Relaxed crystal structures

SrTe (P4/nmm), relaxed in r2SCAN+rVV10:
{"group": "P4/nmm", "origin": 1, "cell": {"a": 5.741, "c": 4.115}, "sites": [["Sr", "2a", 0, 0, 0], ["Te", "2c", 0, 0.5, 0.4303]]}

SrTe (I-43m), relaxed in r2SCAN+rVV10:
{"group": "I-43m", "cell": {"a": 8.129}, "sites": [["Sr", "2a", 0, 0, 0], ["Sr", "6b", 0, 0.5, 0.5], ["Te", "8c", 0.2356, 0.2356, 0.2356]]}

SrTe (Cmcm), relaxed in r2SCAN+rVV10:
{"group": "Cmcm", "cell": {"a": 4.346, "b": 12.892, "c": 5.068}, "sites": [["Sr", "4c", 0, 0.3778, 0.25], ["Te", "4c", 0, 0.1217, 0.25]]}
